Relaxed surfaces of Ba2N (R-3m)

Miller indices refer to the conventional cell with roughly a = 4.0 Å, c = 22.4 Å. A slab's termination, or an adsorbate's site, needn't be the most stable one. Unless it was free, the lattice is the bulk crystal's, which may come from another functional.

A (0001) slab (2 Ba and 1 N atoms), relaxed in RPBE:
3
Lattice="3.9573 0 0 -1.9786 3.4271 0 0 0 18.8197" pbc="T T F"
Ba 0 0 7.886
N 0 2.285 9.41
Ba 1.979 1.142 10.934

A (0001) slab with C added as an adsorbate (6 Ba, 1 C and 3 N atoms), relaxed in RPBE with the first 6 atoms held:
10
Lattice="0 6.8542 0 -5.9359 3.4271 0 0 0 18.8197" pbc="T T F"
Ba 0 0 6.636
Ba -1.979 3.427 6.636
Ba -3.957 6.854 6.636
N -3.957 2.285 8.16
N 0 2.285 8.16
N -1.979 5.712 8.16
C -3.871 2.334 9.429
Ba -0.252 4.424 9.835
Ba -1.649 0.994 9.9
Ba -3.921 4.93 9.9

A (0001) slab (6 Ba and 3 N atoms), relaxed in RPBE with the first 6 atoms held:
9
Lattice="0 6.8542 0 -5.9359 3.4271 0 0 0 18.8197" pbc="T T F"
Ba 0 0 6.636
Ba -1.979 3.427 6.636
Ba -3.957 6.854 6.636
N -3.957 2.285 8.16
N 0 2.285 8.16
N -1.979 5.712 8.16
Ba -1.978 1.143 9.689
Ba -3.957 4.57 9.689
Ba 0 4.57 9.689
